Relaxed structures: R-3 CrI3(0001) on P-3m1 SrMg2Sb2(0001)

3 cells of CrI3(0001) on 7 of SrMg2Sb2(0001), with [1-100] along [5-4-10]; the film is strained by +4.5% and +4.5% in the plane and −4.9% along its normal. The learned potential PET-MAD placed the film on the substrate, for up to three pairs of terminations. DFT then relaxed up to 6 Å on each side of the interface, with the rest of the substrate held and the rest of the film rigid, and the same atoms of each slab alone.

The interface (24 Cr, 72 I, 42 Mg, 42 Sb and 21 Sr atoms), relaxed in r2SCAN+rVV10:
201
Lattice="-2.3568 12.2463 0 -9.4272 -8.1642 0 0 0 60.48" pbc="T T F"
Mg -9.431 -2.718 7.141
Mg -4.717 -2.718 7.141
Mg -7.074 1.365 7.141
Mg -2.361 1.365 7.141
Mg -9.431 5.447 7.141
Mg -4.717 5.447 7.141
Mg -2.361 9.529 7.141
Sb -9.429 -5.441 7.696
Sb -7.072 -1.359 7.696
Sb -2.359 -1.359 7.696
Sb -9.429 2.724 7.696
Sb -4.715 2.724 7.696
Sb -7.072 6.806 7.696
Sb -2.359 6.806 7.696
Sr -9.425 -8.162 9.803
Sr -7.068 -4.08 9.803
Sr -9.425 0.002 9.803
Sr -4.711 0.002 9.803
Sr -7.068 4.084 9.803
Sr -2.354 4.084 9.803
Sr -4.711 8.166 9.803
Sb -9.427 -2.721 11.793
Sb -4.714 -2.721 11.793
Sb -7.07 1.361 11.793
Sb -2.357 1.361 11.793
Sb -9.427 5.443 11.793
Sb -4.714 5.443 11.793
Sb -2.357 9.525 11.793
Mg -9.427 -5.443 12.69
Mg -7.07 -1.361 12.69
Mg -2.357 -1.361 12.69
Mg -9.427 2.721 12.69
Mg -4.714 2.721 12.69
Mg -7.07 6.803 12.69
Mg -2.357 6.803 12.69
Mg -9.427 -2.721 14.694
Mg -4.714 -2.721 14.694
Mg -7.07 1.361 14.694
Mg -2.357 1.361 14.694
Mg -9.427 5.443 14.694
Mg -4.714 5.443 14.694
Mg -2.357 9.525 14.694
Sb -9.427 -5.443 15.59
Sb -7.07 -1.361 15.59
Sb -2.357 -1.361 15.59
Sb -9.427 2.721 15.59
Sb -4.714 2.721 15.59
Sb -7.07 6.803 15.59
Sb -2.357 6.803 15.59
Sr -7.07 -4.082 17.604
Sr -9.427 0 17.604
Sr -4.714 0 17.604
Sr 0 0 17.604
Sr -7.07 4.082 17.604
Sr -2.357 4.082 17.604
Sr -4.714 8.164 17.604
Sb -9.427 -2.721 19.618
Sb -4.714 -2.721 19.618
Sb -7.07 1.361 19.618
Sb -2.357 1.361 19.618
Sb -9.427 5.443 19.618
Sb -4.714 5.443 19.618
Sb -2.357 9.525 19.618
Mg -9.427 -5.443 20.514
Mg -7.07 -1.361 20.514
Mg -2.357 -1.361 20.514
Mg -9.427 2.721 20.514
Mg -4.714 2.721 20.514
Mg -7.07 6.803 20.514
Mg -2.357 6.803 20.514
Mg -9.427 -2.721 22.518
Mg -4.714 -2.721 22.518
Mg -7.07 1.361 22.518
Mg -2.357 1.361 22.518
Mg -9.427 5.443 22.518
Mg -4.714 5.443 22.518
Mg -2.357 9.525 22.518
Sb -9.427 -5.443 23.415
Sb -7.07 -1.361 23.415
Sb -2.357 -1.361 23.415
Sb -9.427 2.721 23.415
Sb -4.714 2.721 23.415
Sb -7.07 6.803 23.415
Sb -2.357 6.803 23.415
Sr -4.701 8.134 25.449
Sr -9.406 -8.145 25.469
Sr -7.077 -4.074 25.483
Sr -9.416 -0.007 25.468
Sr -4.725 0.02 25.473
Sr -7.066 4.076 25.48
Sr -2.338 4.089 25.488
Sb -4.681 -2.736 27.44
Sb -7.097 1.349 27.498
Sb -2.342 1.386 27.516
Sb -4.705 5.422 27.471
Sb -9.398 5.459 27.474
Sb -2.333 9.524 27.454
Sb -9.408 -2.691 27.558
Mg -2.338 -1.36 28.174
Mg -9.45 2.757 28.336
Mg -7.032 6.805 28.33
Mg -2.384 6.802 28.31
Mg -9.362 -5.408 28.394
Mg -7.021 -1.352 28.37
Mg -4.759 2.713 28.354
I -8.441 -4.609 31.146
I -5.487 -1.655 31.079
I -9.084 -0.172 31.24
I -5.754 2.388 31.185
I -10.041 3.63 31.187
I -6.755 6.587 31.218
I -3.463 8.977 31.211
I -2.005 1.158 31.329
I -2.878 5.103 31.33
Cr -9.133 -6.697 32.811
Cr -5.995 -3.922 32.758
Cr -6.789 0.139 32.769
Cr -10.672 1.46 32.811
Cr -4.346 6.927 32.838
Cr -3.578 2.852 32.868
I -7.365 -2.096 34.284
I -4.565 0.707 34.295
I -8.382 1.795 34.295
I -4.981 4.711 34.347
I -9.252 6.178 34.273
I -5.951 8.582 34.288
I -2.608 11.476 34.317
I -1.292 3.069 34.389
I -2.144 7.535 34.37
I -8.281 -4.287 37.752
I -5.085 -1.782 37.752
I -9.227 -0.359 37.752
I -2.156 1.001 37.752
I -5.924 2.516 37.752
I -9.799 3.661 37.752
I -2.728 5.022 37.752
I -6.87 6.444 37.752
I -3.567 9.32 37.752
Cr -5.96 -3.957 39.232
Cr -9.888 -2.596 39.242
Cr -2.817 -1.236 39.242
Cr -10.673 1.486 39.232
Cr -3.603 2.847 39.232
Cr -7.531 4.207 39.242
I -7.566 -2.266 40.722
I -4.264 0.61 40.722
I -8.405 2.032 40.722
I -1.335 3.393 40.722
I -5.21 4.537 40.722
I -8.977 6.052 40.722
I -1.907 7.413 40.722
I -6.049 8.835 40.722
I -2.853 11.341 40.722
I -8.441 -4.441 44.085
I -5.138 -1.566 44.085
I -9.013 -0.421 44.085
I -1.943 0.94 44.085
I -6.084 2.362 44.085
I -9.852 3.877 44.085
I -2.782 5.238 44.085
I -6.656 6.383 44.085
I -3.728 9.166 44.085
Cr -9.102 -6.678 45.576
Cr -9.888 -2.596 45.565
Cr -2.817 -1.236 45.565
Cr -6.745 0.125 45.576
Cr -7.531 4.207 45.565
Cr -4.388 6.929 45.576
I -7.62 -2.05 47.056
I -4.424 0.455 47.056
I -8.192 1.97 47.056
I -1.121 3.331 47.056
I -5.263 4.753 47.056
I -9.138 5.898 47.056
I -2.067 7.259 47.056
I -5.835 8.774 47.056
I -2.906 11.557 47.056
I -8.227 -4.503 50.418
I -5.299 -1.72 50.418
I -9.066 -0.205 50.418
I -1.996 1.156 50.418
I -5.871 2.3 50.418
I -10.012 3.723 50.418
I -2.942 5.084 50.418
I -6.71 6.598 50.418
I -3.514 9.104 50.418
Cr -9.102 -6.678 51.898
Cr -5.96 -3.957 51.909
Cr -6.745 0.125 51.898
Cr -10.673 1.486 51.909
Cr -3.603 2.847 51.909
Cr -4.388 6.929 51.898
I -7.406 -2.112 53.389
I -4.478 0.671 53.389
I -8.352 1.816 53.389
I -1.282 3.177 53.389
I -5.049 4.692 53.389
I -9.191 6.114 53.389
I -2.121 7.475 53.389
I -5.995 8.62 53.389
I -2.693 11.495 53.389

The strained slab of R-3 CrI3(0001) alone (24 Cr and 72 I atoms), relaxed in r2SCAN+rVV10:
96
Lattice="-2.3568 12.2463 0 -9.4272 -8.1642 0 0 0 35.84" pbc="T T F"
I -8.167 -4.567 6.879
I -5.371 -1.739 6.878
I -9.031 -0.137 6.88
I -1.96 1.224 6.877
I -5.815 2.235 6.879
I -10.083 3.705 6.879
I -3.011 5.067 6.884
I -6.673 6.666 6.879
I -3.46 9.037 6.88
Cr -9.095 -6.683 8.397
Cr -5.949 -3.962 8.409
Cr -6.737 0.119 8.399
Cr -10.668 1.48 8.409
Cr -3.595 2.839 8.409
Cr -4.383 6.924 8.402
I -7.341 -2.106 9.917
I -4.507 0.704 9.921
I -8.366 1.75 9.919
I -1.29 3.122 9.915
I -4.983 4.697 9.92
I -9.223 6.151 9.915
I -2.151 7.512 9.919
I -6.004 8.563 9.923
I -2.625 11.505 9.921
I -8.274 -4.292 13.268
I -5.078 -1.787 13.268
I -9.22 -0.364 13.268
I -2.149 0.996 13.268
I -5.917 2.511 13.268
I -9.791 3.656 13.268
I -2.721 5.017 13.268
I -6.863 6.439 13.268
I -3.56 9.315 13.268
Cr -5.952 -3.962 14.748
Cr -10.666 1.481 14.748
Cr -3.596 2.841 14.748
Cr -9.88 -2.601 14.759
Cr -2.81 -1.241 14.759
Cr -7.524 4.202 14.759
I -7.559 -2.271 16.239
I -4.257 0.604 16.239
I -8.398 2.027 16.239
I -1.328 3.388 16.239
I -5.202 4.532 16.239
I -8.97 6.047 16.239
I -1.9 7.408 16.239
I -6.042 8.83 16.239
I -2.846 11.336 16.239
I -8.434 -4.446 19.601
I -5.131 -1.571 19.601
I -9.006 -0.426 19.601
I -1.935 0.935 19.601
I -6.077 2.357 19.601
I -9.845 3.872 19.601
I -2.774 5.233 19.601
I -6.649 6.377 19.601
I -3.72 9.161 19.601
Cr -9.095 -6.683 21.092
Cr -9.88 -2.601 21.081
Cr -2.81 -1.241 21.081
Cr -6.738 0.12 21.092
Cr -7.524 4.202 21.081
Cr -4.381 6.924 21.092
I -7.613 -2.055 22.572
I -4.417 0.45 22.572
I -8.185 1.965 22.572
I -1.114 3.326 22.572
I -5.256 4.748 22.572
I -9.13 5.893 22.572
I -2.06 7.254 22.572
I -5.828 8.769 22.572
I -2.899 11.552 22.572
I -8.22 -4.508 25.934
I -5.292 -1.725 25.934
I -9.059 -0.21 25.934
I -1.989 1.151 25.934
I -5.863 2.295 25.934
I -10.005 3.718 25.934
I -2.935 5.079 25.934
I -6.702 6.593 25.934
I -3.507 9.099 25.934
Cr -9.095 -6.683 27.415
Cr -5.952 -3.962 27.425
Cr -6.738 0.12 27.415
Cr -10.666 1.481 27.425
Cr -3.596 2.841 27.425
Cr -4.381 6.924 27.415
I -7.399 -2.117 28.905
I -4.47 0.666 28.905
I -8.345 1.811 28.905
I -1.275 3.172 28.905
I -5.042 4.687 28.905
I -9.184 6.109 28.905
I -2.114 7.47 28.905
I -5.988 8.614 28.905
I -2.685 11.49 28.905
